Relaxed point defects in AlAsGe2 (Pmm2)

Each is one defect in a periodic cell, named by the atoms that it adds and removes. Nearby atoms may have rearranged, and its site needn't be the most stable one. Unless it was free, the lattice is the bulk crystal's, which may come from another functional.

One interstitial H atom (Al12As12Ge24H, charge +1), loosely relaxed in r2SCAN+rVV10:
49
Lattice="-8.0046 0 5.6717 8.0046 0 5.6717 0 12.0524 0" pbc="T T T"
Al -0.014 12.04 0.078
As -2.001 12.035 1.488
As 2.002 11.961 1.465
H 2.007 2.83 1.77
Ge -1.983 6.046 2.657
Al -2.013 2.005 2.84
Ge 1.997 6.038 2.77
Al -2 10.018 2.866
Al 2.002 9.962 2.862
Al 2 1.727 3.05
Ge -0.032 6.024 4.13
Ge 4.028 6.024 4.129
Ge -3.978 6.06 4.063
As -4.009 1.981 4.279
As -0.041 1.991 4.31
As 4.041 1.988 4.31
As 4.003 10.048 4.281
As -4.009 10.059 4.277
As 0.003 10.05 4.282
Ge -3.91 4.099 5.536
Ge 0.004 4.082 5.636
Ge 3.997 4.08 5.635
Ge -3.998 7.979 5.608
Ge -0.002 7.982 5.628
Ge 4.007 7.98 5.628
Al -3.987 12.041 5.748
Al -0.004 12.03 5.76
Al 4.009 12.027 5.759
Ge -6.006 4.273 6.779
Ge -1.995 3.979 7.048
Ge 2 3.984 7.043
Ge 5.995 3.979 7.048
Ge -6.002 8.031 7.018
Ge -2.011 8.087 7.019
Ge 2.002 8.075 7.028
Ge 6.017 8.088 7.019
As 2.003 0.001 7.149
As -2.002 12.034 7.159
Ge -2.024 6.046 8.33
Ge 1.998 6.035 8.355
Al -1.992 2.004 8.51
Al 2 2.021 8.518
Al -1.999 10.018 8.537
Al 2.003 10.031 8.517
Ge -0.028 6.059 9.735
As 0.01 10.058 9.949
As 0.003 1.979 9.95
Ge -0.095 4.097 11.206
Ge -0.002 7.978 11.279

One interstitial H atom (Al12As12Ge24H, charge -1), loosely relaxed in r2SCAN+rVV10:
49
Lattice="-8.0046 0 5.6717 8.0046 0 5.6717 0 12.0524 0" pbc="T T T"
Al -0.013 0.019 0.029
As -1.969 12.045 1.494
As 1.924 11.988 1.502
Ge -1.979 6.043 2.695
Ge 2.023 5.989 2.679
Al 2.082 1.982 2.809
Al -1.977 2.023 2.859
Al -2.038 10.048 2.905
Al 2.013 9.983 2.857
Ge 0.03 6.038 4.117
Ge 4.016 5.994 4.122
Ge -3.99 6.095 4.097
As -4.003 2.051 4.249
As 0.045 1.994 4.264
As 0.019 10.033 4.273
As 4.02 10.062 4.291
As 3.988 1.975 4.356
As -3.983 10.244 4.398
Ge -3.982 4.141 5.576
Ge 0.03 4.073 5.607
Ge 0.02 7.985 5.649
Ge 4.021 7.965 5.621
Ge -3.981 8.063 5.587
Ge 4.024 4.065 5.666
Ge -7.982 7.981 5.657
Al 0.082 12.038 5.712
Al 4.03 12.042 5.793
Al -3.952 0.376 6.065
Ge -5.975 3.952 7.001
Ge -1.981 3.984 6.992
Ge 6.048 3.987 7.048
Ge -5.956 8.039 7.037
Ge -2.006 8.034 7.044
Ge 2.004 3.983 7.055
Ge 2.031 8.094 7.051
Ge 6.013 8.095 7.055
H -3.829 1.741 7.193
As -1.841 11.907 7.155
As 2.03 12.044 7.174
Al -2.25 1.945 8.321
Ge -1.985 5.99 8.371
Ge 2.004 6.045 8.365
Al 1.954 2.02 8.547
Al -1.963 9.956 8.558
Al 2.08 10.04 8.578
Ge 0.011 6.027 9.805
As -0.122 1.989 9.871
As 0.035 10.034 9.964
Ge 0.016 4.034 11.264
